Relaxed structures: P42/mnm TaO2(110) on I4/mcm BaTe2(100)

3 cells of TaO2(110) on 1 of BaTe2(100), with [1-10] along [010]; the film is strained by +4.4% and +3.0% in the plane and −2.2% along its normal. The learned potential PET-MAD placed the film on the substrate, for up to three pairs of terminations. DFT then relaxed up to 6 Å on each side of the interface, with the rest of the substrate held and the rest of the film rigid, and the same atoms of each slab alone.

The interface (14 Ba, 48 O, 24 Ta and 28 Te atoms), relaxed in r2SCAN+rVV10:
114
Lattice="7.2063 0 0 0 8.9406 0 0 0 51.2" pbc="T T F"
Te 2.488 0.007 6.687
Te 4.719 4.472 6.684
Ba 0 2.237 7.839
Ba 0.005 6.707 7.835
Te 2.7 4.472 8.591
Te 4.51 8.939 8.594
Te 0.953 -0.001 10.337
Te 6.254 4.476 10.338
Ba 3.601 2.234 11.309
Ba 3.602 6.705 11.31
Te 6.219 0 12.325
Te 0.987 4.47 12.325
Te 2.616 0 13.953
Te 4.59 4.47 13.953
Ba 0 2.235 14.941
Ba 0 6.705 14.941
Te 4.59 0 15.928
Te 2.616 4.47 15.928
Te 0.987 0 17.556
Te 6.219 4.47 17.556
Ba 3.603 2.235 18.544
Ba 3.603 6.705 18.544
Te 6.219 0 19.531
Te 0.987 4.47 19.531
Te 2.616 0 21.16
Te 4.59 4.47 21.16
Ba 0 2.235 22.147
Ba 0 6.705 22.147
Te 4.59 0 23.134
Te 2.616 4.47 23.134
Te 0.987 0 24.763
Te 6.219 4.47 24.763
Ba 3.607 2.224 25.711
Ba 3.626 6.711 25.724
Te 6.221 0.04 26.74
Te 1.079 4.468 26.671
Te 4.709 4.436 28.132
Te 2.388 8.936 28.287
Ba 7.116 6.619 29.276
Ba 0.057 2.337 29.384
Te 4.41 0.115 30.157
Te 3.075 4.801 30.648
O 7.067 0.371 31.732
O 7.071 3.342 31.904
O 7.053 6.151 31.883
O 2.288 1.805 32.811
Ta 3.404 0.13 32.875
O 1.913 7.745 32.908
Ta 7.034 7.735 32.911
Ta 6.752 1.834 32.974
O 4.861 1.855 32.975
O 5.013 7.741 33.041
Ta 3.409 3.49 33.108
Ta 3.46 6.214 33.127
O 5.018 4.754 33.319
O 1.793 4.741 33.48
Ta 7.071 4.793 33.466
O 7.09 0.347 34.372
O 7.032 3.023 34.491
O 7.062 6.553 34.476
O 3.493 0.318 34.838
O 3.447 3.338 35.113
O 3.424 6.268 35.111
Ta 0.058 0.329 36.395
Ta 3.655 1.665 36.379
Ta 7.057 3.5 36.42
Ta 7.055 6.088 36.406
Ta 3.666 7.922 36.39
O 1.313 1.776 36.461
O 5.63 1.763 36.458
O 5.435 4.798 36.526
O 1.307 7.822 36.454
O 5.638 7.826 36.455
O 1.471 4.798 36.559
Ta 3.439 4.789 36.552
O 3.463 0.327 37.853
O 3.463 3.307 37.853
O 3.463 6.287 37.853
O 7.07 0.327 38.448
O 7.07 3.307 38.448
O 7.07 6.287 38.448
Ta 7.068 1.815 39.812
Ta 7.068 4.795 39.812
Ta 7.068 7.776 39.812
Ta 3.464 0.327 39.888
O 1.925 1.814 39.905
O 4.998 1.815 39.89
Ta 3.464 3.307 39.888
O 1.925 4.794 39.905
O 4.998 4.795 39.89
Ta 3.464 6.287 39.888
O 1.925 7.775 39.905
O 4.998 7.775 39.89
O 7.05 0.328 41.263
O 7.05 3.308 41.263
O 7.05 6.288 41.263
O 3.479 0.325 41.95
O 3.479 3.305 41.95
O 3.479 6.286 41.95
Ta 7.086 0.317 43.124
Ta 7.086 3.297 43.124
Ta 7.086 6.277 43.124
Ta 3.494 1.816 43.404
Ta 3.494 4.796 43.404
Ta 3.494 7.776 43.404
O 1.325 1.811 43.477
O 5.638 1.812 43.484
O 1.325 4.791 43.477
O 5.638 4.793 43.484
O 1.325 7.772 43.477
O 5.638 7.773 43.484
O 3.478 0.325 44.593
O 3.478 3.305 44.593
O 3.478 6.285 44.593

The strained slab of P42/mnm TaO2(110) alone (48 O and 24 Ta atoms), relaxed in r2SCAN+rVV10:
72
Lattice="7.2063 0 0 0 8.9406 0 0 0 25.92" pbc="T T F"
O 7.092 0.323 6.541
O 7.102 3.393 6.737
O 7.09 6.157 6.721
O 2.19 1.853 7.605
O 4.863 1.853 7.639
O 2.083 7.714 7.634
O 4.883 7.745 7.643
Ta 6.848 7.712 7.647
Ta 6.79 1.849 7.663
Ta 3.237 0.286 7.777
Ta 3.523 3.528 8.014
Ta 3.518 6.078 8.021
O 5.139 4.79 8.144
O 1.882 4.785 8.172
Ta 7.155 4.783 8.272
O 7.053 0.324 9.156
O 7.087 6.577 9.247
O 7.082 2.994 9.251
O 3.592 0.324 9.631
O 3.473 3.326 9.96
O 3.468 6.256 9.965
Ta 0.058 0.322 11.157
Ta 3.673 1.643 11.2
O 1.357 1.752 11.237
Ta 7.101 3.484 11.198
Ta 7.1 6.09 11.195
O 1.351 7.829 11.233
Ta 3.678 7.934 11.201
O 5.679 1.765 11.269
O 5.482 4.791 11.328
O 5.682 7.812 11.265
O 1.523 4.79 11.361
Ta 3.486 4.786 11.414
O 3.516 0.318 12.671
O 3.516 3.298 12.671
O 3.516 6.278 12.671
O 7.123 0.318 13.266
O 7.123 3.298 13.266
O 7.123 6.279 13.266
Ta 7.121 1.806 14.631
Ta 7.121 4.787 14.631
Ta 7.121 7.767 14.631
Ta 3.517 0.318 14.707
O 1.978 1.806 14.723
O 5.052 1.806 14.709
Ta 3.517 3.298 14.707
O 1.978 4.786 14.723
O 5.052 4.786 14.709
Ta 3.517 6.278 14.707
O 1.978 7.766 14.723
O 5.052 7.766 14.709
O 7.103 0.319 16.081
O 7.103 3.299 16.081
O 7.103 6.279 16.081
O 3.532 0.317 16.768
O 3.532 3.297 16.768
O 3.532 6.277 16.768
Ta 7.139 0.308 17.942
Ta 7.139 3.288 17.942
Ta 7.139 6.269 17.942
Ta 3.547 1.807 18.223
Ta 3.547 4.787 18.223
Ta 3.547 7.768 18.223
O 1.378 1.802 18.296
O 5.691 1.804 18.302
O 1.378 4.783 18.296
O 5.691 4.784 18.302
O 1.378 7.763 18.296
O 5.691 7.764 18.302
O 3.531 0.316 19.411
O 3.531 3.296 19.411
O 3.531 6.277 19.411
